Relaxed surfaces of MoMg3O6 (R-3)

Miller indices refer to the conventional cell with roughly a = 8.6 Å, c = 10.3 Å. A slab's termination, or an adsorbate's site, needn't be the most stable one. Unless it was free, the lattice is the bulk crystal's, which may come from another functional.

A (11-20) slab (18 Mg, 6 Mo and 36 O atoms), relaxed in r2SCAN with the first 22 atoms held:
60
Lattice="6.0052 0 0 -0.327 8.3698 0 0 0 27.4081" pbc="T T F"
O 0.352 5.228 11.511
O 3.438 0.962 11.594
Mg 4.406 2.637 12.138
Mg 1.436 1.548 12.16
O 2.403 3.223 12.704
O 5.163 7.327 12.787
Mg 3.105 7.594 12.954
O 2.353 5.772 13.347
O 5.633 1.645 13.406
Mg 0.168 5.512 13.507
O 1.797 0.173 13.682
O 4.642 4.219 13.658
Mo 0 0 14.301
Mo 2.839 4.185 14.301
O 1.037 4.15 14.944
O 3.881 8.197 14.92
Mg 5.511 2.858 15.094
O 0.045 6.725 15.195
O 3.325 2.598 15.254
Mg 2.574 0.776 15.648
O 0.515 1.043 15.814
O 3.275 5.147 15.897
O 3.106 5.017 7.483
Mg 1.416 5.638 8.127
Mg 3.983 6.548 8.227
O 5.391 3.025 8.549
O 2.131 7.394 8.493
Mg 3.321 3.464 8.637
O 2.481 1.663 9.029
O 5.615 5.797 8.978
O 4.797 0.022 9.191
Mg 0.296 1.316 9.313
O 1.662 4.245 9.567
Mo 2.982 0.116 9.917
Mo -0.152 4.097 10.009
O 4.076 4.081 10.627
O 0.864 8.362 10.637
Mg 5.374 6.996 10.807
O 3.236 6.817 10.877
O 0.151 2.487 10.963
Mg 2.419 5.022 11.375
Mg 4.325 6.703 16.341
Mg 1.129 5.602 16.516
O 2.327 7.331 16.974
O 5.317 3.207 17.174
Mg 3.274 3.451 17.302
O 2.539 1.574 17.696
O 5.481 5.932 17.701
Mg 0.341 1.512 17.852
O 1.656 4.429 17.992
O 4.79 0.299 18.227
Mo 2.624 8.27 18.475
Mo 5.764 4.168 18.872
O 4.007 4.191 19.333
Mg 5.372 7.092 19.287
O 1.003 8.266 19.266
O 0.353 2.663 19.54
Mg 2.377 5.263 19.618
O 3.318 7.002 19.692
O 0.412 5.432 20.084

A (12-32) slab (30 Mg, 10 Mo and 60 O atoms), relaxed in r2SCAN:
100
Lattice="8.3762 0 0 -0.2344 10.4926 0 0 0 28.091" pbc="T T F"
O 3.825 2.221 7.27
Mg 3.461 0.363 7.9
O 2.696 8.889 7.912
O 7.713 1.948 8.358
O 4.862 4.553 8.472
Mg 6.627 3.472 8.646
O 4.821 9.937 8.661
Mo 3.763 3.157 8.783
O 2.056 3.866 8.8
Mg 6.527 0.638 9.107
O 5.38 7.412 9.206
Mo 3.849 8.386 9.18
O 2.625 1.313 9.361
Mg 0.902 2.27 9.353
O 5.273 2.192 9.498
O 2.882 6.766 9.609
O 7.801 4.613 9.685
Mg 1.347 5.478 9.662
O 7.61 9.634 9.821
Mg 7.028 7.67 10.335
Mg 4.474 5.693 10.41
O 3.822 3.803 10.834
O 0.334 6.735 10.839
O 3.446 9.067 10.855
Mg 2.408 0.302 10.996
O 0.561 1.368 11.172
O 6.306 0.702 11.402
O 6.191 6.079 11.391
Mg 5.121 2.392 11.5
Mo 7.681 10.27 11.536
Mo 7.736 4.96 11.565
Mg 1.933 7.633 11.612
O 1.087 4.364 11.729
O 0.997 9.409 11.908
O 6.881 3.405 12.023
O 6.625 8.725 12.051
O 3.755 0.909 12.235
O 3.436 6.247 12.211
Mg 4.839 9.816 12.36
Mg 2.888 4.172 12.587
Mg 0.174 2.288 12.976
Mg 6.37 7.196 13.313
O 7.731 5.578 13.376
O 8.042 0.296 13.454
O 4.575 3.069 13.484
O 2.026 2.519 13.667
O 4.453 8.361 13.656
O 1.802 7.638 13.757
Mo 3.602 1.518 14.045
Mo 3.485 6.765 14.045
Mg 0.801 9.392 13.997
Mg 6.169 4.137 14.094
O 5.168 5.891 14.334
O 5.178 0.518 14.424
O 2.517 5.168 14.435
O 7.538 2.74 14.637
O 2.395 10.46 14.607
O 7.615 7.951 14.715
Mg 0.599 6.333 14.778
Mg 7.03 0.748 15.115
Mg 4.082 9.357 15.504
Mg 2.13 3.713 15.731
O 3.449 2.128 15.856
O 3.533 7.282 15.88
O 0.345 4.804 16.04
O 0.089 10.125 16.068
O 5.972 4.12 16.183
O 5.882 9.165 16.362
Mg 5.037 5.896 16.479
Mo 7.61 8.569 16.526
Mg 2.083 0.644 16.591
Mo 7.664 3.259 16.555
O 0.898 2.335 16.689
O 0.779 7.45 16.7
O 6.643 1.669 16.919
Mg 4.796 2.734 17.095
O 3.524 4.462 17.236
O 6.635 6.794 17.252
O 3.148 9.726 17.257
Mg 2.495 7.836 17.681
Mg -0.058 5.859 17.756
O 7.735 3.896 18.27
Mg 5.622 8.051 18.429
O 7.545 8.916 18.406
O 4.088 6.764 18.482
O 1.931 0.844 18.593
Mg 6.302 0.766 18.738
O 4.579 1.723 18.73
Mo 3.121 5.143 18.911
O 1.589 6.117 18.885
Mg 0.677 2.398 18.984
O 4.913 9.663 19.291
Mo 3.207 10.372 19.308
O 2.148 3.592 19.429
Mg 0.342 10.057 19.445
O 2.107 8.976 19.619
O 7.867 1.089 19.733
Mg 3.743 2.673 20.191
O 4.274 4.64 20.179
O 3.379 0.815 20.821

A (01-12) slab (18 Mg, 6 Mo and 36 O atoms), relaxed in r2SCAN:
60
Lattice="6.0052 0 0 0 8.6075 0 0 0 26.2397" pbc="T T F"
O 5.655 3.122 7.367
O 2.974 7.491 7.436
O 2.138 1.502 7.844
Mg 3.991 2.166 7.755
O 4.964 5.742 7.824
Mg 4.922 7.636 7.98
Mg 3.043 5.638 8.468
Mo 5.593 4.263 8.739
O 3.622 3.729 8.824
Mo 2.305 8.572 8.801
O 4.352 0.637 8.866
O 0.617 7.867 8.867
O 1.294 4.931 8.968
Mg 2.053 2.948 9.792
O 2.932 7.045 9.926
O 0.038 2.827 10.009
Mg 5.733 0.865 10.297
O 2.021 0.931 10.434
O 5.158 5.21 10.498
Mg 0.882 6.392 10.53
O 5.712 7.743 11.456
O 2.816 3.309 11.556
Mg 3.922 6.451 11.553
Mg 5.049 3.565 11.73
O 4.82 1.524 12.091
O 1.91 5.874 12.135
Mg 2.767 1.327 12.308
O 3.557 7.979 12.962
Mo 5.351 0 13.12
O 0.544 3.66 13.11
Mo 2.349 4.304 13.12
O 4.153 4.947 13.129
O 1.141 0.629 13.277
Mg 1.93 7.28 13.932
O 2.787 2.733 14.105
O 5.883 7.084 14.148
Mg 5.653 5.042 14.51
Mg 0.775 2.157 14.686
O 1.881 5.298 14.684
O 4.99 0.865 14.784
Mg 3.815 2.216 15.709
O 5.544 3.397 15.742
O 2.676 7.677 15.806
Mg 4.969 7.743 15.943
O 4.66 5.781 16.231
O 1.765 1.563 16.313
Mg 2.644 5.66 16.448
O 3.403 3.676 17.272
Mo 2.392 0.036 17.439
O 4.08 0.74 17.373
O 1.075 4.878 17.415
O 0.345 7.971 17.374
Mo 5.109 4.344 17.501
Mg 1.654 2.969 17.771
Mg 5.78 0.971 18.26
O 5.738 2.865 18.416
O 2.559 7.106 18.396
Mg 0.707 6.442 18.485
O 1.723 1.116 18.804
O 5.047 5.486 18.873

A (21-34) slab (36 Mg, 12 Mo and 72 O atoms), relaxed in r2SCAN with the first 40 atoms held:
120
Lattice="6.0052 0 0 0.327 19.1418 0 0 0 24.8812" pbc="T T F"
Mg 4.242 10.574 11.054
O 4.044 17.042 11.073
O 4.999 0.198 11.223
O 0.873 7.388 11.187
Mg 6.173 13.785 11.159
O 2.24 9.808 11.333
Mg 3.268 19.073 11.391
O 2.998 2.088 11.537
O 5.306 4.166 11.488
Mo 2.676 7.952 11.5
O 6.05 11.737 11.511
O 2.353 13.816 11.462
Mo 5.842 17.523 11.5
Mg 2.41 15.972 11.609
O 3.111 6.095 11.666
Mg 5.184 2.118 11.841
O 4.478 8.515 11.812
O 0.352 15.705 11.776
Mg 1.109 5.33 11.946
O 1.634 18.004 11.926
Mg 4.079 4.874 12.935
Mg 6.009 8.085 13.04
O 3.881 11.341 12.955
O 0.71 1.688 13.069
O 5.163 13.639 13.105
O 2.076 4.108 13.215
O 2.19 8.115 13.344
Mg 3.105 13.373 13.273
Mo 2.512 2.251 13.382
O 5.887 6.037 13.393
Mo 5.678 11.822 13.382
O 3.162 15.529 13.419
O 5.47 17.608 13.37
O 2.948 0.395 13.548
Mg 2.247 10.271 13.49
O 4.315 2.815 13.694
O 0.188 10.005 13.658
Mg 5.347 15.56 13.723
O 1.471 12.303 13.808
Mg 1.273 18.771 13.828
O 2.862 1.488 6.629
O 0.338 8.109 7.32
O 4.038 9.399 7.294
O 5.397 11.538 7.403
Mg 4.366 2.574 7.464
Mg 0.446 6.041 7.577
O 2.318 6.281 7.621
O 3.925 17.65 7.607
O 1.464 18.557 7.558
O 5.899 3.969 7.702
Mo 2.848 0.094 7.785
Mg 2.466 8.221 7.8
Mo 5.765 9.793 7.841
Mg 3.308 11.312 7.809
O 3.336 13.309 7.803
O 5.797 15.373 7.779
O 1.611 10.251 8.017
Mg 5.52 13.531 8.092
Mg 1.198 16.592 8.089
O 4.533 0.869 8.365
Mg 4.533 16.253 8.977
O 3.814 3.618 9.139
Mg 0.123 0.26 9.239
O 5.213 5.96 9.24
Mg 3.104 5.661 9.26
O 1.055 13.061 9.339
O 2.519 15.558 9.257
O 2.193 0.575 9.531
Mo 2.85 13.728 9.538
Mo 5.684 4.064 9.58
O 5.544 9.676 9.633
O 3.184 7.838 9.669
O 6.243 17.413 9.655
O 3.289 11.699 9.776
O 0.213 2.314 9.888
Mg 2.263 2.616 9.867
O 1.446 4.619 9.973
O 4.61 14.116 9.987
Mg 5.246 7.708 10.135
Mg 1.38 11.135 10.113
Mg 5.947 2.495 14.746
Mg 4.135 18.21 14.768
O 3.742 5.584 14.909
O 0.905 15.229 14.894
Mg 2.925 7.587 15.014
O 4.975 7.889 14.993
O 2.226 17.646 15.105
O 5.649 0.527 15.248
O 2.003 2.365 15.212
O 5.277 11.932 15.226
Mo 5.509 6.139 15.301
Mo 2.664 15.617 15.343
O 2.995 9.628 15.35
O 4.459 16.284 15.542
O 5.98 4.243 15.641
Mg 2.084 4.543 15.621
Mg 5.064 9.943 15.642
O 2.995 13.787 15.624
O 1.374 6.585 15.742
Mg 0.982 13.092 15.904
O 0.654 9.334 16.516
Mg 4.317 12.753 16.792
Mg 5.999 15.814 16.789
O 3.904 19.094 16.864
Mo 5.428 0.411 17.04
Mg 2.721 1.982 17.082
Mo 2.34 10.109 17.096
O 5.723 13.972 17.102
O 2.178 16.036 17.078
Mg 2.207 18.033 17.072
O 5.294 6.234 17.179
O 2.87 3.922 17.261
Mg 4.742 4.162 17.304
O 4.05 10.787 17.323
O 1.589 11.695 17.275
Mg 0.822 7.629 17.417
O 6.123 17.807 17.478
O 1.15 0.804 17.588
O 4.85 2.095 17.562
O 2.326 8.716 18.252
